Computed properties of Ir8Ag (I4/mmm)

This crystal was derived from Ni8Ag (I4/mmm; itself a constructed crystal) by replacing Ni by Fe, then replacing Fe by Ir.

The geometry is from PBEsol (VASP, 450 eV cutoff) under symmetry constraints. Single-point runs followed with MVS (VASP). Values from the machine-learned potential SevenNet-l3i5 follow a separate relaxation.

Computing times, on virtual CPUs of a shared Intel Xeon server
Method | k-points | One run
PBEsol (VASP) | 10×10×10 | not given
r2SCAN (Quantum ESPRESSO) | 10×10×10 | 15 min on 16 CPUs
MVS (VASP) | 10×10×10 | not given
SevenNet-l3i5 | n/a | 1.1 s on 1 CPU
One run is the wall time to compute the 9-atom cell from scratch, at fixed geometry with those k-points, plus any analysis of its bands, orbitals and charges, which differs between methods.

The cell's proportions changed by 39% as it relaxed. MVS is the meta-GGA “made very simple”, a forerunner of SCAN. The density of states is a broadened average over interpolated bands, and can be 20% or more from the value at the Fermi level itself.

The crystal is tetragonal (I4/mmm). Its primitive cell in POSCAR format:
Ir8Ag
1.0
-4.0953 4.0953 1.9238
4.0953 -4.0953 1.9238
4.0953 4.0953 -1.9238
Ir Ag
8 1
Direct
0.3274 0.3274 0.6547
0.6726 0.6726 0.3453
0.3274 0.6726 0
0.6726 0.3274 0
0 0.3367 0.3367
0 0.6633 0.6633
0.3367 0 0.3367
0.6633 0 0.6633
0 0 0

At 0 K, SevenNet-l3i5 finds no imaginary vibration in a supercell of 72 atoms. In PBEsol it is unstable against its elements.

Property | PBEsol | SevenNet-l3i5 | MVS
Formation energy (eV/atom) | 0.179 | 0.133 | n/a
Volume per atom (Å³) | 14.34 | 14.75 | n/a
Bulk modulus (GPa) | n/a | 295 | n/a
Density of states at E_F (states/eV per atom) | 1.11 | n/a | 0.99

It has no band gap in PBEsol, and the states at the Fermi level are mainly Ir d.